Relaxed structures: P21/m Pt6Si5(001) on P42/mnm TiO2(100)

4 cells of Pt6Si5(001) on 6 of TiO2(100), with [100] along [001]; the film is strained by −2.2% and −4.2% in the plane and +3.0% along its normal. The learned potential PET-MAD placed the film on the substrate, for up to three pairs of terminations. DFT then relaxed up to 6 Å on each side of the interface, with the rest of the substrate held and the rest of the film rigid, and the same atoms of each slab alone.

The strained slab of P21/m Pt6Si5(001) alone (48 Pt and 40 Si atoms), relaxed in r2SCAN+rVV10:
88
Lattice="5.9148 0 0 0 13.7624 0 0 0 28" pbc="T T F"
Pt 1.135 1.528 7.097
Si 4.782 1.458 7.142
Pt 1.136 4.842 7.096
Si 4.783 4.912 7.139
Si 4.782 8.339 7.142
Pt 1.135 8.409 7.097
Pt 1.136 11.724 7.096
Si 4.783 11.793 7.139
Pt 3.289 3.185 7.243
Pt 3.278 6.625 7.231
Pt 3.289 10.067 7.243
Pt 3.278 13.506 7.231
Si 1.335 6.626 8.611
Si 1.335 13.507 8.611
Si 1.323 3.186 8.739
Si 1.323 10.067 8.739
Si 4.106 3.185 9.433
Si 4.106 10.066 9.433
Pt 5.696 1.349 9.59
Pt 5.695 5.021 9.59
Si 3.795 6.625 9.602
Pt 5.696 8.23 9.59
Pt 5.695 11.902 9.59
Si 3.795 13.506 9.602
Pt 1.339 3.188 11.145
Pt 1.339 10.069 11.145
Pt 1.46 6.627 11.155
Pt 1.46 13.508 11.155
Pt 3.613 1.592 11.259
Pt 3.613 4.779 11.263
Pt 3.613 8.473 11.259
Pt 3.614 11.66 11.263
Si 5.903 1.47 12.096
Si 5.903 4.91 12.096
Si 5.903 8.351 12.096
Si 5.903 11.791 12.096
Si 2.966 3.176 12.997
Si 2.966 6.617 12.997
Si 2.966 10.057 12.997
Si 2.966 13.498 12.997
Pt 4.329 1.449 14.039
Pt 0.723 3.198 13.967
Pt 4.329 4.889 14.039
Pt 0.723 6.639 13.967
Pt 4.329 8.33 14.039
Pt 0.723 10.079 13.967
Pt 4.329 11.77 14.039
Pt 0.723 13.52 13.967
Si 2.08 1.47 15.008
Si 2.08 4.911 15.008
Si 2.08 8.351 15.008
Si 2.08 11.792 15.008
Si 5.054 3.178 15.909
Si 5.054 6.619 15.909
Si 5.054 10.059 15.909
Si 5.054 13.5 15.909
Pt 1.44 3.18 16.713
Pt 1.44 6.62 16.713
Pt 1.44 10.061 16.713
Pt 1.44 13.502 16.713
Pt 3.646 1.46 16.855
Pt 3.646 4.901 16.855
Pt 3.646 8.341 16.855
Pt 3.646 11.782 16.855
Pt 5.289 3.181 18.41
Pt 5.289 6.621 18.41
Pt 5.289 10.062 18.41
Pt 5.289 13.503 18.41
Si 1.178 1.462 18.468
Si 1.178 4.903 18.468
Si 1.178 8.344 18.468
Si 1.178 11.784 18.468
Si 3.786 1.462 19.342
Si 3.786 4.902 19.342
Si 3.786 8.343 19.342
Si 3.786 11.784 19.342
Pt 1.832 1.466 20.741
Pt 1.832 4.907 20.741
Pt 1.832 8.347 20.741
Pt 1.832 11.788 20.741
Si 0.317 3.185 20.804
Si 0.317 6.626 20.804
Si 0.317 10.066 20.804
Si 0.317 13.507 20.804
Pt 3.967 3.182 20.98
Pt 3.967 6.623 20.98
Pt 3.967 10.063 20.98
Pt 3.967 13.504 20.98
